Relaxed structures: P-3m1 NiTe2(0001) on Pm-3m TmTl(111)

7 cells of NiTe2(0001) on 4 of TmTl(111), with [41-50] along [10-1]; the film is strained by +3.0% and +3.0% in the plane and −4.0% along its normal. The learned potential PET-MAD placed the film on the substrate, for up to three pairs of terminations. DFT then relaxed up to 6 Å on each side of the interface, with the rest of the substrate held and the rest of the film rigid, and the same atoms of each slab alone.

The interface (21 Ni, 42 Te, 24 Tl and 24 Tm atoms), relaxed in r2SCAN+rVV10:
111
Lattice="10.4859 0 0 -5.243 9.0811 0 0 0 40.32" pbc="T T F"
Tl 0.002 3.034 6.5
Tl 5.245 3.034 6.5
Tl -2.619 7.574 6.5
Tl 2.624 7.574 6.5
Tm 2.623 1.516 7.442
Tm 7.866 1.516 7.442
Tm 0.001 6.056 7.442
Tm 5.244 6.056 7.442
Tl 5.239 0 8.35
Tl 10.482 0 8.35
Tl 2.618 4.541 8.35
Tl 7.861 4.541 8.35
Tm -0.003 3.026 9.698
Tm 5.24 3.026 9.698
Tm -2.625 7.566 9.698
Tm 2.618 7.566 9.698
Tl 2.622 1.516 10.766
Tl 7.865 1.516 10.766
Tl 0.001 6.056 10.766
Tl 5.244 6.056 10.766
Tm 0 0 11.895
Tm 5.243 0 11.895
Tm -2.621 4.54 11.895
Tm 2.622 4.54 11.895
Tl 0 3.027 12.965
Tl 5.243 3.027 12.965
Tl -2.621 7.568 12.965
Tl 2.622 7.568 12.965
Tm 7.907 1.526 13.942
Tm 2.594 1.457 14.007
Tm -0.014 6.053 13.996
Tm 5.178 6.111 13.997
Tl 0.1 9.003 15.133
Tl 2.577 4.453 15.187
Tl -2.695 4.666 15.174
Tl -5.233 9.067 15.285
Tm 5.222 2.873 16.162
Tm -0.086 3.173 16.239
Tm 2.536 7.441 16.404
Tm -2.428 7.68 16.375
Tl 8.1 1.428 17.049
Tl 5.221 6.013 16.986
Tl 2.34 1.57 17.188
Tl -0.053 6.008 17.512
Tm 7.843 4.212 18.743
Tm 2.329 4.371 18.815
Tm 6.101 0.063 18.992
Te 5.078 3.135 19.128
Te -3.566 7.214 19.079
Tm -0.199 0.542 19.189
Te 3.059 7.157 19.682
Te 7.987 1.631 20.863
Te 1.258 2.682 20.963
Te 4.152 0.156 21.14
Te -1.516 5.404 21.195
Ni 3.998 6.387 22.06
Ni -0.351 1.153 22.256
Ni 7.378 3.701 22.264
Ni 1.198 9.043 22.26
Ni 3.375 2.239 22.363
Ni 0.556 4.799 22.396
Ni -2.355 7.463 22.409
Te 6.266 5.861 22.994
Te 2.868 4.54 23.298
Te 3.446 8.457 23.291
Te 5.657 2.206 23.432
Te 1.768 0.367 23.5
Te 0.119 7.104 23.489
Te -1.023 3.242 23.746
Te 4.262 0.236 26.09
Te 8.007 1.534 26.09
Te 1.266 2.831 26.09
Te 5.011 4.128 26.09
Te -1.73 5.426 26.09
Te 2.015 6.723 26.09
Te 5.76 8.02 26.09
Ni -0.232 1.101 27.34
Ni 3.513 2.398 27.34
Ni 7.258 3.696 27.34
Ni 0.517 4.993 27.34
Ni 4.262 6.29 27.34
Ni -2.479 7.588 27.34
Ni 1.266 8.885 27.34
Te 2.015 0.669 28.59
Te 5.76 1.966 28.59
Te -0.981 3.263 28.59
Te 2.764 4.561 28.59
Te 6.509 5.858 28.59
Te -0.232 7.155 28.59
Te 3.513 8.453 28.59
Te 4.269 0.235 31.229
Te 8.014 1.533 31.229
Te 1.273 2.83 31.229
Te 5.018 4.127 31.229
Te -1.723 5.424 31.229
Te 2.022 6.722 31.229
Te 5.767 8.019 31.229
Ni -0.224 1.099 32.456
Ni 3.521 2.397 32.456
Ni 7.266 3.694 32.456
Ni 0.525 4.991 32.456
Ni 4.27 6.289 32.456
Ni -2.471 7.586 32.456
Ni 1.274 8.883 32.456
Te 2.021 0.667 33.72
Te 5.766 1.964 33.72
Te -0.975 3.262 33.72
Te 2.77 4.559 33.72
Te 6.515 5.856 33.72
Te -0.226 7.154 33.72
Te 3.519 8.451 33.72

The strained slab of P-3m1 NiTe2(0001) alone (21 Ni and 42 Te atoms), relaxed in r2SCAN+rVV10:
63
Lattice="10.4859 0 0 -5.243 9.0811 0 0 0 25.92" pbc="T T F"
Te 4.27 0.199 6.598
Te 8.014 1.496 6.598
Te 1.274 2.793 6.598
Te 5.019 4.091 6.598
Te -1.723 5.388 6.598
Te 2.023 6.685 6.598
Te 5.768 7.982 6.598
Ni -0.225 1.072 7.867
Ni 3.52 2.369 7.867
Ni 7.265 3.667 7.867
Ni 0.524 4.964 7.867
Ni 4.269 6.261 7.867
Ni -2.472 7.559 7.867
Ni 1.273 8.856 7.867
Te 2.03 0.648 9.119
Te 5.775 1.945 9.119
Te -0.966 3.243 9.119
Te 2.779 4.54 9.119
Te 6.524 5.837 9.119
Te -0.217 7.135 9.119
Te 3.528 8.432 9.119
Te 4.248 0.204 11.714
Te 7.993 1.501 11.714
Te 1.252 2.798 11.714
Te 4.997 4.095 11.714
Te -1.744 5.393 11.714
Te 2.001 6.69 11.714
Te 5.746 7.987 11.714
Ni -0.246 1.068 12.963
Ni 3.499 2.366 12.963
Ni 7.244 3.663 12.963
Ni 0.503 4.96 12.963
Ni 4.248 6.258 12.963
Ni -2.493 7.555 12.963
Ni 1.252 8.852 12.963
Te 2.001 0.636 14.213
Te 5.746 1.933 14.213
Te -0.995 3.231 14.213
Te 2.75 4.528 14.213
Te 6.495 5.825 14.213
Te -0.246 7.122 14.213
Te 3.499 8.42 14.213
Te 4.255 0.203 16.852
Te 8 1.5 16.852
Te 1.259 2.797 16.852
Te 5.004 4.094 16.852
Te -1.737 5.392 16.852
Te 2.008 6.689 16.852
Te 5.753 7.986 16.852
Ni -0.237 1.067 18.08
Ni 3.507 2.364 18.08
Ni 7.253 3.661 18.08
Ni 0.512 4.958 18.08
Ni 4.256 6.256 18.08
Ni -2.485 7.553 18.08
Ni 1.26 8.85 18.08
Te 2.007 0.634 19.343
Te 5.752 1.932 19.343
Te -0.989 3.229 19.343
Te 2.756 4.526 19.343
Te 6.501 5.823 19.343
Te -0.24 7.121 19.343
Te 3.505 8.418 19.343

The interface (21 Ni, 42 Te, 24 Tl and 24 Tm atoms), relaxed in r2SCAN+rVV10:
111
Lattice="10.4859 0 0 -5.243 9.0811 0 0 0 40.32" pbc="T T F"
Tm 0.002 0 6.816
Tm 5.245 0 6.816
Tm -2.619 4.541 6.816
Tm 2.623 4.541 6.816
Tl 0.002 3.027 7.339
Tl 5.245 3.027 7.339
Tl -2.619 7.567 7.339
Tl 2.624 7.567 7.339
Tm 2.622 1.512 8.734
Tm 7.865 1.512 8.734
Tm 0.001 6.053 8.734
Tm 5.244 6.053 8.734
Tl 0.001 0 9.934
Tl 5.244 0 9.934
Tl -2.621 4.541 9.934
Tl 2.622 4.541 9.934
Tm -0.001 3.025 10.945
Tm 5.242 3.025 10.945
Tm -2.623 7.566 10.945
Tm 2.62 7.566 10.945
Tl 2.622 1.514 12.101
Tl 7.865 1.514 12.101
Tl 0 6.054 12.101
Tl 5.243 6.054 12.101
Tm 0 0 13.171
Tm 5.243 0 13.171
Tm -2.621 4.54 13.171
Tm 2.622 4.54 13.171
Tl 5.256 2.96 14.226
Tl 0.025 3.107 14.234
Tl -2.704 7.553 14.257
Tl 2.621 7.572 14.371
Tm 8.073 1.549 15.321
Tm 5.15 5.833 15.342
Tm -0.121 6.25 15.323
Tm 2.586 1.5 15.377
Tl 5.442 0.465 16.412
Tl 2.141 4.524 16.369
Tl -2.615 4.554 16.381
Tl 5.459 8.673 16.378
Tm 2.593 7.609 18.008
Tl 9.165 1.44 18.145
Tl -0.598 7.25 18.119
Tl 4.466 5.027 18.164
Tl 2.612 1.614 18.373
Tm 6.344 2.666 18.625
Tm -0.186 4.228 18.635
Tm -3.56 6.836 18.634
Te -2.622 4.565 20.425
Te 7.119 0.509 20.508
Te 1.31 6.02 20.453
Te 4.722 7.248 20.567
Te 0.389 2.013 20.707
Te 4.114 3.254 20.695
Te -1.931 8.479 20.679
Ni 6.345 2.865 21.935
Ni -0.436 4.115 21.947
Ni -3.412 6.74 21.918
Ni 9.306 0.28 22.009
Ni 3.369 5.464 22.008
Ni 0.334 8.017 21.985
Ni 2.586 1.557 22.09
Te 8.522 2.421 23.234
Te 5.62 5.046 23.238
Te -1.151 6.254 23.193
Te 4.868 1.117 23.262
Te 1.806 3.77 23.252
Te 2.556 7.61 23.303
Te -4.176 8.877 23.274
Te 7.06 0.712 25.804
Te 0.319 2.009 25.804
Te 4.064 3.306 25.804
Te 7.809 4.604 25.804
Te 1.068 5.901 25.804
Te 4.813 7.198 25.804
Te -1.928 8.496 25.804
Ni 9.307 0.279 27.054
Ni 2.566 1.577 27.054
Ni 6.311 2.874 27.054
Ni -0.43 4.171 27.054
Ni 3.315 5.469 27.054
Ni -3.426 6.766 27.054
Ni 0.319 8.063 27.054
Te 4.813 1.144 28.303
Te 8.558 2.442 28.303
Te 1.817 3.739 28.303
Te 5.562 5.036 28.303
Te -1.179 6.333 28.303
Te 2.566 7.631 28.303
Te -4.175 8.928 28.303
Te 7.067 0.711 30.943
Te 0.326 2.008 30.943
Te 4.071 3.305 30.943
Te 7.816 4.603 30.943
Te 1.075 5.9 30.943
Te 4.82 7.197 30.943
Te -1.921 8.495 30.943
Ni 9.316 0.278 32.17
Ni 2.575 1.575 32.17
Ni 6.32 2.872 32.17
Ni -0.421 4.17 32.17
Ni 3.324 5.467 32.17
Ni -3.417 6.764 32.17
Ni 0.328 8.062 32.17
Te 4.819 1.143 33.434
Te 8.564 2.44 33.434
Te 1.823 3.737 33.434
Te 5.568 5.035 33.434
Te -1.173 6.332 33.434
Te 2.572 7.629 33.434
Te -4.169 8.926 33.434
